Relaxed structures: LuNbO4

Films of LuNbO4 with (001) faces were cut to different thicknesses. Each has the bulk's composition, and bare surfaces. Indices refer to the conventional cell of the ordered crystal (I41/a). The in-plane lattice was held at the bulk's, and all atoms relaxed.

The (001) surface of LuNbO4 (I41/a), 5.4 Å film, relaxed in HSE06:
12
Lattice="5.1389 0 0 0 5.1389 0 0 0 17.652" pbc="T T F"
O 1.411 1.043 6.562
O 3.728 4.096 6.562
Nb 2.569 0 7.506
Lu 0 2.569 7.526
O 3.652 1.3 8.377
O 1.487 3.838 8.377
O 1.082 1.3 9.275
O 4.056 3.839 9.275
Nb 0 0 10.146
Lu 2.569 2.569 10.126
O 3.981 1.043 11.09
O 1.158 4.096 11.09

The (001) surface of LuNbO4 (I41/a), 5.4 Å film, relaxed in PBEsol:
12
Lattice="5.1145 0 0 0 5.1145 0 0 0 17.652" pbc="T T F"
O 1.404 1.057 6.571
O 3.71 4.058 6.571
Nb 2.557 0 7.534
Lu 0 2.557 7.519
O 3.666 1.293 8.4
O 1.448 3.821 8.4
O 1.109 1.293 9.252
O 4.006 3.821 9.252
Nb 0 0 10.118
Lu 2.557 2.557 10.133
O 3.962 1.057 11.081
O 1.153 4.058 11.081

The (001) surface of LuNbO4 (I41/a), 5.4 Å film, relaxed in r2SCAN:
12
Lattice="5.1344 0 0 0 5.1344 0 0 0 17.652" pbc="T T F"
O 1.401 1.055 6.561
O 3.733 4.079 6.561
Nb 2.567 0 7.509
Lu 0 2.567 7.521
O 3.66 1.302 8.384
O 1.474 3.833 8.384
O 1.093 1.302 9.268
O 4.042 3.833 9.268
Nb 0 0 10.142
Lu 2.567 2.567 10.131
O 3.968 1.055 11.091
O 1.166 4.079 11.091

The (001) surface of LuNbO4 (I41/a), 8.1 Å film, relaxed in HSE06:
18
Lattice="5.1389 0 0 0 5.1389 0 0 0 20.3371" pbc="T T F"
O 1.394 1.024 6.537
O 3.745 4.115 6.537
Nb 2.569 0 7.479
Lu 0 2.569 7.514
O 3.597 1.33 8.374
O 1.542 3.809 8.374
O 0.99 1.27 9.23
O 4.149 3.869 9.23
Nb 0 0 10.169
Lu 2.569 2.569 10.169
O 3.869 0.99 11.107
O 1.27 4.149 11.107
O 1.33 1.542 11.964
O 3.809 3.597 11.964
Lu 2.569 0 12.823
Nb 0 2.569 12.858
O 4.115 1.394 13.8
O 1.024 3.745 13.8

The (001) surface of LuNbO4 (I41/a), 8.1 Å film, relaxed in PBEsol:
18
Lattice="5.1145 0 0 0 5.1145 0 0 0 20.3371" pbc="T T F"
O 1.386 1.033 6.561
O 3.728 4.081 6.561
Nb 2.557 0 7.524
Lu 0 2.557 7.523
O 3.605 1.333 8.412
O 1.509 3.781 8.412
O 1.018 1.255 9.217
O 4.096 3.86 9.217
Nb 0 0 10.169
Lu 2.557 2.557 10.169
O 3.86 1.018 11.12
O 1.255 4.096 11.12
O 1.333 1.509 11.926
O 3.781 3.605 11.926
Lu 2.557 0 12.814
Nb 0 2.557 12.813
O 4.081 1.386 13.776
O 1.033 3.728 13.776

The (001) surface of LuNbO4 (I41/a), 8.1 Å film, relaxed in r2SCAN:
18
Lattice="5.1344 0 0 0 5.1344 0 0 0 20.3371" pbc="T T F"
O 1.385 1.035 6.54
O 3.749 4.1 6.54
Nb 2.567 0 7.489
Lu 0 2.567 7.514
O 3.606 1.334 8.386
O 1.528 3.801 8.386
O 1.006 1.27 9.223
O 4.128 3.865 9.223
Nb 0 0 10.169
Lu 2.567 2.567 10.169
O 3.865 1.006 11.114
O 1.27 4.128 11.114
O 1.334 1.528 11.951
O 3.801 3.606 11.951
Lu 2.567 0 12.824
Nb 0 2.567 12.848
O 4.099 1.385 13.797
O 1.035 3.749 13.797

The (001) surface of LuNbO4 (I41/a), 10.7 Å film, relaxed in HSE06:
24
Lattice="5.1389 0 0 0 5.1389 0 0 0 23.0223" pbc="T T F"
O 1.396 1.023 6.519
O 3.743 4.116 6.519
Nb 2.569 0 7.464
Lu 0 2.569 7.501
O 3.596 1.328 8.365
O 1.543 3.811 8.365
O 0.982 1.278 9.206
O 4.157 3.861 9.206
Nb 0 0 10.146
Lu 2.569 2.569 10.145
O 3.848 0.934 11.107
O 1.291 4.205 11.107
O 1.291 1.636 11.915
O 3.848 3.503 11.915
Lu 2.569 0 12.878
Nb 0 2.569 12.877
O 4.157 1.291 13.817
O 0.982 3.848 13.817
O 1.543 1.241 14.658
O 3.596 3.898 14.658
Lu 0 0 15.521
Nb 2.569 2.569 15.558
O 3.743 1.547 16.503
O 1.396 3.592 16.503

The (001) surface of LuNbO4 (I41/a), 10.7 Å film, relaxed in PBEsol:
24
Lattice="5.1145 0 0 0 5.1145 0 0 0 23.0223" pbc="T T F"
O 1.385 1.029 6.558
O 3.729 4.085 6.558
Nb 2.557 0 7.523
Lu 0 2.557 7.524
O 3.598 1.337 8.414
O 1.517 3.777 8.414
O 1.006 1.258 9.208
O 4.109 3.857 9.208
Nb 0 0 10.171
Lu 2.557 2.557 10.155
O 3.829 0.964 11.137
O 1.285 4.15 11.137
O 1.285 1.593 11.886
O 3.829 3.521 11.886
Lu 2.557 0 12.867
Nb 0 2.557 12.851
O 4.109 1.3 13.814
O 1.006 3.815 13.814
O 1.517 1.22 14.608
O 3.598 3.895 14.608
Lu 0 0 15.498
Nb 2.557 2.557 15.499
O 3.729 1.528 16.464
O 1.385 3.587 16.464

The (001) surface of LuNbO4 (I41/a), 10.7 Å film, relaxed in r2SCAN:
24
Lattice="5.1344 0 0 0 5.1344 0 0 0 23.0223" pbc="T T F"
O 1.386 1.032 6.527
O 3.748 4.102 6.527
Nb 2.567 0 7.48
Lu 0 2.567 7.504
O 3.602 1.335 8.38
O 1.533 3.799 8.38
O 0.996 1.274 9.204
O 4.138 3.86 9.204
Lu 2.567 2.567 10.148
Nb 0 0 10.155
O 3.84 0.953 11.119
O 1.294 4.182 11.119
O 1.294 1.615 11.903
O 3.84 3.52 11.903
Lu 2.567 0 12.874
Nb 0 2.567 12.867
O 4.138 1.293 13.819
O 0.996 3.842 13.819
O 1.533 1.232 14.642
O 3.602 3.902 14.642
Lu 0 0 15.518
Nb 2.567 2.567 15.543
O 3.748 1.535 16.495
O 1.386 3.6 16.495
